Relaxed surfaces of NaBiS2 (Fd-3m)

Miller indices refer to the conventional cell with roughly a = 11.5 Å. A slab's termination, or an adsorbate's site, needn't be the most stable one. Unless it was free, the lattice is the bulk crystal's, which may come from another functional.

A (100) slab (8 Bi, 8 Na and 16 S atoms), relaxed in r2SCAN:
32
Lattice="8.137 0 0 0 8.137 0 0 0 23.5256" pbc="T T F"
S 0.124 0 7.43
S 3.945 0 7.43
Bi 2.034 1.92 7.525
Na 6.103 1.976 7.463
S 4.103 4.068 7.527
S 8.102 4.068 7.527
Bi 2.034 6.217 7.525
Na 6.103 6.161 7.463
S 2.034 2.018 10.123
S 2.034 6.119 10.123
Bi 4.169 4.068 10.159
Bi 8.037 4.068 10.159
Na 4.109 0 10.258
Na 8.096 0 10.258
S 6.103 2.111 10.297
S 6.103 6.026 10.297
S 4.146 4.068 13.229
S 8.06 4.068 13.229
Na 2.034 2.075 13.268
Na 2.034 6.062 13.268
S 0.017 0 13.403
S 4.052 0 13.403
Bi 6.103 2.135 13.366
Bi 6.103 6.002 13.366
Bi 0.114 0 16.001
Bi 3.955 0 16.001
S 6.103 2.069 15.999
S 6.103 6.068 15.999
S 2.034 1.911 16.095
Na 0.058 4.068 16.063
Na 4.011 4.068 16.063
S 2.034 6.226 16.095

A (110) slab (12 Bi, 12 Na and 24 S atoms), relaxed in r2SCAN:
48
Lattice="8.137 0 0 0 11.5074 0 0 0 27.0254" pbc="T T F"
S 4.075 2.855 7.546
S 4.062 8.653 7.546
Bi 4.068 0 7.628
Na 4.068 5.754 7.554
S 5.976 0.059 9.309
S 2.161 11.449 9.309
Bi 5.889 2.891 9.379
Bi 2.248 8.616 9.379
Na 2.088 2.842 9.509
S 6.047 5.743 9.527
S 2.09 5.764 9.527
Na 6.049 8.665 9.509
Na 0 0 11.406
S 4.224 2.902 11.393
Bi 4.068 5.754 11.448
S 3.913 8.606 11.393
Na 4.068 0 11.481
S 0.04 2.914 11.521
Bi 0 5.754 11.485
S 8.096 8.593 11.521
S 6.151 0.043 13.538
Na 2.05 2.877 13.513
Bi 6.347 2.877 13.513
S 6.151 5.71 13.488
S 1.986 5.797 13.488
Bi 1.79 8.631 13.513
Na 6.087 8.631 13.513
S 1.986 11.464 13.538
Bi 0 0 15.54
S 0.04 2.84 15.504
Na 4.068 5.754 15.544
S 8.096 8.668 15.504
Bi 4.068 0 15.578
S 4.224 2.852 15.633
Na 0 5.754 15.619
S 3.913 8.655 15.633
S 6.047 0.011 17.498
Na 2.088 2.912 17.516
Na 6.049 8.596 17.516
S 2.09 11.497 17.498
Bi 5.889 2.862 17.646
Bi 2.248 8.645 17.646
S 5.976 5.695 17.717
S 2.161 5.812 17.717
Bi 4.068 5.754 19.398
Na 4.068 0 19.471
S 4.075 2.899 19.479
S 4.062 8.609 19.479

A (210) slab (16 Bi, 16 Na and 32 S atoms), relaxed in r2SCAN:
64
Lattice="11.5074 0 0 -5.7537 12.8657 0 0 0 23.9267" pbc="T T F"
S 0.309 6.405 7.547
S 5.812 6.501 7.454
S 8.554 0.027 7.555
Na -0.026 0.119 7.551
S 2.837 0.111 7.566
Bi 8.278 6.579 7.583
Bi 5.83 0.068 7.667
Na 3.093 6.549 7.69
S 5.718 2.385 8.679
Bi 0.201 8.773 8.709
S -2.943 8.891 8.679
Bi 2.907 2.32 8.783
Na 8.603 2.526 8.802
S 0.02 2.605 8.839
Na 5.684 8.932 8.794
S 2.812 9.08 8.779
S 8.595 5.236 9.821
Bi 0.139 5.135 9.882
Na 5.715 5.167 9.922
Na -2.93 11.548 9.945
S -0.023 11.646 9.897
Bi 2.908 11.596 9.869
S 5.659 11.582 9.996
S 2.842 5.187 10.209
S -0.011 7.832 11.124
S 2.909 1.378 11.243
Bi -0.154 1.321 11.308
Na 5.801 1.268 11.334
S 8.71 1.3 11.315
Bi -2.964 7.728 11.304
Na 2.886 7.766 11.33
S 5.806 7.758 11.375
S 0.053 3.821 12.552
Na 8.639 3.813 12.596
Bi 2.79 3.851 12.623
Na 0.048 10.311 12.593
S 2.957 10.279 12.612
Bi 5.6 10.258 12.619
S -2.845 10.201 12.684
S 5.743 3.747 12.802
S 8.596 6.392 13.718
S 5.659 12.863 13.931
Na 2.824 0.031 13.982
Na -0.039 6.413 14.005
Bi 5.893 6.445 14.045
S -0.023 12.799 14.03
S 2.842 6.343 14.105
Bi 2.908 12.848 14.057
S 8.566 2.499 15.148
Na -0.07 2.647 15.132
S 5.773 8.974 15.087
Na 2.85 9.053 15.125
Bi -2.847 9.259 15.144
S 2.81 2.688 15.248
Bi 5.954 2.806 15.218
S -0.036 9.194 15.248
Na 8.846 5.03 16.237
Bi 2.524 5 16.344
Bi 0.076 11.512 16.26
S 6.062 5.174 16.38
S -2.917 11.468 16.361
Na 5.728 11.46 16.376
S 2.8 11.552 16.372
S 0.058 5.078 16.473
